Relaxed crystal structures

CaYTe2 (P4/mmm), relaxed in r2SCAN:
{"group": "P4/mmm", "cell": {"a": 4.413, "c": 6.247}, "sites": [["Y", "1a", 0, 0, 0], ["Ca", "1d", 0.5, 0.5, 0.5], ["Te", "1c", 0.5, 0.5, 0], ["Te", "1b", 0, 0, 0.5]]}

Ca2Y2TeSe3 (R-3m), relaxed in r2SCAN:
{"group": "R-3m", "cell": {"a": 4.203, "c": 41.213}, "sites": [["Te", "3a", 0, 0, 0], ["Y", "6c", 0, 0, 0.13], ["Se", "6c", 0, 0, 0.2452], ["Ca", "6c", 0, 0, 0.3804], ["Se", "3b", 0, 0, 0.5]]}

Ca2Y2TeSe3 (I4/mmm), relaxed in r2SCAN:
{"group": "I4/mmm", "cell": {"a": 5.957, "c": 11.827}, "sites": [["Te", "2a", 0, 0, 0], ["Se", "2b", 0, 0, 0.5], ["Se", "4d", 0, 0.5, 0.25], ["Y", "4c", 0, 0.5, 0], ["Ca", "4e", 0, 0, 0.2582]]}

Ca2Nd2TeSe3 (I4/mmm), relaxed in r2SCAN:
{"group": "I4/mmm", "cell": {"a": 6.088, "c": 12.07}, "sites": [["Te", "2a", 0, 0, 0], ["Se", "2b", 0, 0, 0.5], ["Se", "4d", 0, 0.5, 0.25], ["Nd", "4c", 0, 0.5, 0], ["Ca", "4e", 0, 0, 0.258]]}

CaNd3Te4 (Pm-3m), relaxed in r2SCAN:
{"group": "Pm-3m", "cell": {"a": 6.36}, "sites": [["Ca", "1a", 0, 0, 0], ["Nd", "3c", 0, 0.5, 0.5], ["Te", "1b", 0.5, 0.5, 0.5], ["Te", "3d", 0.5, 0, 0]]}

CaDyTe2 (P4/mmm), relaxed in r2SCAN:
{"group": "P4/mmm", "cell": {"a": 4.401, "c": 6.23}, "sites": [["Dy", "1a", 0, 0, 0], ["Ca", "1d", 0.5, 0.5, 0.5], ["Te", "1c", 0.5, 0.5, 0], ["Te", "1b", 0, 0, 0.5]]}

SrNd3Te4 (Pm-3m), relaxed in r2SCAN:
{"group": "Pm-3m", "cell": {"a": 6.423}, "sites": [["Sr", "1a", 0, 0, 0], ["Nd", "3c", 0, 0.5, 0.5], ["Te", "1b", 0.5, 0.5, 0.5], ["Te", "3d", 0.5, 0, 0]]}

Zr2NTe2 (P-3m1), relaxed in r2SCAN:
{"group": "P-3m1", "cell": {"a": 3.52, "c": 10.361}, "sites": [["N", "1a", 0, 0, 0], ["Zr", "2d", "1/3", "2/3", 0.1128], ["Te", "2d", "1/3", "2/3", 0.6843]]}

SrNd3Te4 (Pm-3m), relaxed in PBEsol:
{"group": "Pm-3m", "cell": {"a": 6.325}, "sites": [["Sr", "1a", 0, 0, 0], ["Nd", "3c", 0, 0.5, 0.5], ["Te", "1b", 0.5, 0.5, 0.5], ["Te", "3d", 0.5, 0, 0]]}

SrNd3Te4 (R-3m), relaxed in r2SCAN:
{"group": "R-3m", "cell": {"a": 4.552, "c": 44.535}, "sites": [["Sr", "3a", 0, 0, 0], ["Te", "6c", 0, 0, 0.1265], ["Nd", "6c", 0, 0, 0.2462], ["Te", "6c", 0, 0, 0.378], ["Nd", "3b", 0, 0, 0.5]]}

SrNd3Te4 (P63mc), relaxed in r2SCAN:
{"group": "P6_3mc", "cell": {"a": 4.487, "c": 30.655}, "sites": [["Sr", "2b", "1/3", "2/3", 0], ["Te", "2a", 0, 0, 0.0663], ["Nd", "2b", "1/3", "2/3", 0.6295], ["Te", "2b", "1/3", "2/3", 0.1875], ["Nd", "2a", 0, 0, 0.2456], ["Te", "2b", "1/3", "2/3", 0.8103], ["Nd", "2a", 0, 0, 0.3733], ["Te", "2b", "1/3", "2/3", 0.4348]]}
